Relaxed crystal structures

Li2Cd2O3 (C2/m), relaxed in r2SCAN:
{"group": "C2/m", "cell": {"a": 10.584, "b": 3.208, "c": 5.357, "beta": 114.81}, "sites": [["Li", "4i", 0.1795, 0, 0.3288], ["Cd", "4i", 0.395, 0, 0.1558], ["O", "2a", 0, 0, 0], ["O", "4i", 0.2103, 0, 0.7044]]}

Li2Cd2O3 (R-3m), relaxed in r2SCAN:
{"group": "R-3m", "cell": {"a": 3.297, "c": 24.432}, "sites": [["Li", "6c", 0, 0, 0.1386], ["Cd", "6c", 0, 0, 0.3895], ["O", "3a", 0, 0, 0], ["O", "6c", 0, 0, 0.2194]]}

NaLiCdO2 (P3m1), relaxed in r2SCAN:
{"group": "P3m1", "cell": {"a": 3.383, "c": 6.235}, "sites": [["Na", "1a", 0, 0, 0], ["Li", "1b", "1/3", "2/3", 0.2748], ["Cd", "1c", "2/3", "1/3", 0.6065], ["O", "1b", "1/3", "2/3", 0.7766], ["O", "1c", "2/3", "1/3", 0.2579]]}
